Relaxed crystal structures

Mg4CdSe5 (P3m1), relaxed in r2SCAN:
{"group": "P3m1", "cell": {"a": 4.246, "c": 34.336}, "sites": [["Mg", "1a", 0, 0, 0], ["Mg", "1a", 0, 0, 0.1973], ["Mg", "1a", 0, 0, 0.3948], ["Mg", "1a", 0, 0, 0.5924], ["Mg", "1a", 0, 0, 0.7963], ["Mg", "1b", "1/3", "2/3", 0.0986], ["Mg", "1b", "1/3", "2/3", 0.2961], ["Mg", "1b", "1/3", "2/3", 0.4936], ["Cd", "1b", "1/3", "2/3", 0.693], ["Cd", "1b", "1/3", "2/3", 0.8968], ["Se", "1a", 0, 0, 0.1222], ["Se", "1a", 0, 0, 0.3197], ["Se", "1a", 0, 0, 0.5172], ["Se", "1a", 0, 0, 0.721], ["Se", "1a", 0, 0, 0.9248], ["Se", "1b", "1/3", "2/3", 0.0234], ["Se", "1b", "1/3", "2/3", 0.2209], ["Se", "1b", "1/3", "2/3", 0.4184], ["Se", "1b", "1/3", "2/3", 0.6156], ["Se", "1b", "1/3", "2/3", 0.8194]]}

Mg4CdSe5 (I-4), relaxed in r2SCAN:
{"group": "I-4", "cell": {"a": 9.458, "c": 5.984}, "sites": [["Cd", "2a", 0, 0, 0], ["Mg", "8g", 0.1986, 0.4004, -0.0008], ["Se", "2d", 0, 0.5, 0.75], ["Se", "8g", 0.1028, 0.2048, 0.2572]]}

Mg5CdO6 (P-3m1), relaxed in r2SCAN:
{"group": "P-3m1", "cell": {"a": 3.024, "c": 30.036}, "sites": [["Mg", "1a", 0, 0, 0], ["Mg", "1b", 0, 0, 0.5], ["Cd", "2d", "1/3", "2/3", 0.0892], ["Mg", "2d", "1/3", "2/3", 0.8216], ["Mg", "2c", 0, 0, 0.2588], ["Mg", "2d", "1/3", "2/3", 0.3392], ["Mg", "2d", "1/3", "2/3", 0.5804], ["O", "2d", "1/3", "2/3", 0.9613], ["O", "2c", 0, 0, 0.1398], ["O", "2d", "1/3", "2/3", 0.2186], ["O", "2d", "1/3", "2/3", 0.701], ["O", "2c", 0, 0, 0.3794], ["O", "2d", "1/3", "2/3", 0.4598]]}
